Relaxed structures: P63/mmc BN(0001) on Pmc21 InGaN2(010) [wurtzite (10-10)]

7 cells of BN(0001) on 2 of InGaN2(010), with [1-540] along [10-1]; the film is strained by +0.9% and −5.0% in the plane and −0.9% along its normal. The learned potential PET-MAD placed the film on the substrate, for up to three pairs of terminations. DFT then relaxed up to 6 Å on each side of the interface, with the rest of the substrate held and the rest of the film rigid, and the same atoms of each slab alone.

The strained slab of P63/mmc BN(0001) alone (42 B and 42 N atoms), relaxed in r2SCAN+rVV10:
84
Lattice="3.3411 5.4497 0 -3.3411 5.4497 0 0 0 30.24" pbc="T T F"
N 0.263 0.743 6.928
N 0.74 3.078 6.928
B -0.675 3.326 6.926
B 1.711 4.105 6.925
N -1.169 4.636 6.928
B -2.585 4.883 6.926
N 1.217 5.414 6.928
B -0.198 5.662 6.925
B 2.188 6.441 6.926
N -0.692 6.971 6.928
B -2.107 7.219 6.925
N 1.694 7.75 6.928
B 0.279 7.997 6.925
N -0.215 9.307 6.928
B 0.301 0.697 10.23
B 0.778 3.033 10.23
N -0.638 3.28 10.229
N 1.749 4.059 10.229
B -1.131 4.59 10.229
N -2.547 4.837 10.229
B 1.255 5.368 10.229
N -0.16 5.616 10.229
N 2.227 6.394 10.229
B -0.654 6.925 10.229
N -2.069 7.173 10.229
B 1.733 7.704 10.229
N 0.317 7.951 10.229
B -0.177 9.261 10.229
N 0.294 0.736 13.522
N 0.771 3.072 13.522
B -0.644 3.32 13.522
B 1.742 4.098 13.522
N -1.138 4.629 13.522
B -2.553 4.877 13.522
N 1.249 5.407 13.522
B -0.167 5.655 13.522
B 2.22 6.434 13.522
N -0.661 6.964 13.522
B -2.076 7.212 13.522
N 1.726 7.743 13.522
B 0.311 7.991 13.522
N -0.183 9.3 13.522
B 0.294 0.733 16.73
B 0.772 3.069 16.73
N -0.643 3.316 16.729
N 1.743 4.095 16.729
B -1.137 4.626 16.73
N -2.553 4.873 16.729
B 1.249 5.404 16.73
N -0.166 5.652 16.729
N 2.22 6.43 16.729
B -0.66 6.961 16.73
N -2.075 7.209 16.729
B 1.726 7.74 16.73
N 0.311 7.987 16.729
B -0.183 9.297 16.73
N 0.282 0.755 20.019
N 0.759 3.09 20.019
B -0.656 3.338 20.018
B 1.731 4.116 20.018
N -1.15 4.647 20.019
B -2.565 4.895 20.018
N 1.236 5.426 20.019
B -0.178 5.673 20.018
B 2.208 6.452 20.018
N -0.673 6.983 20.019
B -2.088 7.231 20.018
N 1.714 7.761 20.019
B 0.299 8.009 20.018
N -0.195 9.319 20.019
B 0.335 0.716 23.315
B 0.813 3.051 23.315
N -0.603 3.299 23.312
N 1.783 4.078 23.312
B -1.097 4.609 23.315
N -2.512 4.856 23.312
B 1.29 5.387 23.315
N -0.126 5.635 23.312
N 2.261 6.413 23.312
B -0.619 6.944 23.315
N -2.035 7.192 23.312
B 1.767 7.723 23.315
N 0.352 7.97 23.312
B -0.142 9.28 23.315

The interface (42 B, 16 Ga, 16 In and 74 N atoms), relaxed in r2SCAN+rVV10:
148
Lattice="3.3411 5.4497 0 -3.3411 5.4497 0 0 0 53.76" pbc="T T F"
N -1.671 3.511 6.678
N 1.67 3.511 6.678
Ga -1.673 5.277 7.044
Ga 1.668 5.277 7.044
N -0.003 0.595 7.627
In 0.001 2.744 7.625
N -0.003 6.044 7.627
In 0.001 8.194 7.625
N -0.002 3.261 9.789
In -0.003 5.421 9.779
N -0.002 8.711 9.789
In -0.003 10.87 9.779
Ga -1.671 2.728 10.691
Ga 1.67 2.728 10.691
N -1.673 6.23 10.802
N 1.668 6.23 10.802
N -1.671 3.499 12.48
N 1.671 3.499 12.48
Ga -1.671 5.442 12.579
Ga 1.671 5.442 12.579
N 0 0.553 13.488
N 0 6.003 13.488
In 0 2.724 13.554
In 0 8.173 13.554
N 0 3.278 15.643
In 0 5.449 15.578
N 0 8.728 15.643
In 0 10.898 15.578
Ga -1.671 8.167 16.552
Ga 1.671 8.167 16.552
N -1.671 6.223 16.651
N 1.671 6.223 16.651
N -1.671 3.499 18.329
N 1.671 3.499 18.329
Ga -1.671 5.442 18.427
Ga 1.671 5.442 18.427
N 0 0.553 19.336
N 0 6.003 19.336
In 0 2.724 19.402
In 0 8.173 19.402
In 0 5.449 21.426
In 0 10.898 21.426
N 0 3.278 21.492
N 0 8.728 21.492
Ga -1.671 8.167 22.401
Ga 1.671 8.167 22.401
N -1.671 6.223 22.5
N 1.671 6.223 22.5
N -1.68 3.511 24.172
N 1.659 3.486 24.184
Ga 1.671 5.434 24.27
Ga -1.671 5.457 24.297
N -0.023 0.546 25.172
In -0.027 2.704 25.223
N 0.027 5.978 25.186
In 0.001 8.135 25.204
In 0.058 5.446 27.336
In 3.326 5.438 27.302
N -0.027 8.746 27.32
N -0.062 3.306 27.364
Ga -1.713 8.013 27.902
N -1.657 6.228 28.098
Ga 1.602 8.095 28.138
N 1.719 6.227 28.395
B 1.771 6.417 30.07
N 1.28 7.854 30.248
N -0.145 0.799 30.579
B -0.142 8.058 30.633
B -1.097 3.388 30.716
N 0.798 5.487 30.705
N -0.633 9.368 30.695
B 0.813 1.81 30.754
N 0.321 3.134 30.755
B 1.285 4.186 30.783
B -2.999 4.962 30.761
B -0.601 5.715 30.848
N -1.095 7.036 30.845
N -1.588 4.68 30.957
B -0.107 0.731 34.017
N 0.865 1.757 34.008
B 0.372 3.066 34.002
N -1.044 3.315 34.002
N 1.343 4.093 33.994
B -1.537 4.625 34.013
N -2.953 4.872 34.018
B 0.85 5.403 34.012
N -0.566 5.651 34.024
N 1.82 6.429 34.023
B -1.06 6.959 34.009
B 1.327 7.737 34.011
N -0.088 7.986 33.997
B -0.582 9.295 34.003
N -0.177 0.792 37.272
B 0.794 1.819 37.273
N 0.3 3.128 37.272
B -1.115 3.376 37.273
B 1.271 4.154 37.273
N -1.609 4.685 37.272
B -3.024 4.933 37.273
N 0.778 5.463 37.272
B -0.638 5.711 37.273
B 1.749 6.49 37.273
N -1.132 7.021 37.272
N 1.255 7.799 37.272
B -0.16 8.047 37.273
N -0.654 9.356 37.272
B -0.176 0.789 40.48
N 0.795 1.815 40.479
B 0.301 3.125 40.48
N -1.115 3.372 40.479
N 1.272 4.151 40.479
B -1.608 4.682 40.48
B 0.778 5.46 40.48
N -0.637 5.708 40.479
N 1.749 6.486 40.479
B -1.131 7.017 40.48
B 1.255 7.796 40.48
N -0.16 8.043 40.479
B -0.654 9.353 40.48
N 0.317 10.379 40.479
N -0.189 0.811 43.769
B 0.782 1.837 43.769
N 0.288 3.146 43.769
B -1.127 3.394 43.769
B 1.26 4.173 43.769
N -1.621 4.703 43.769
B -3.036 4.951 43.769
N 0.766 5.482 43.769
B -0.65 5.73 43.769
B 1.737 6.508 43.769
N -1.144 7.039 43.769
N 1.243 7.817 43.769
B -0.172 8.065 43.769
N -0.666 9.375 43.769
B -0.136 0.772 47.065
N 0.835 1.798 47.062
B 0.342 3.108 47.065
N -1.074 3.355 47.062
N 1.312 4.134 47.062
B -1.568 4.665 47.065
N -2.983 4.912 47.062
B 0.819 5.443 47.065
N -0.597 5.691 47.062
N 1.79 6.469 47.062
B -1.09 7 47.065
B 1.296 7.779 47.065
N -0.12 8.027 47.062
B -0.613 9.336 47.065
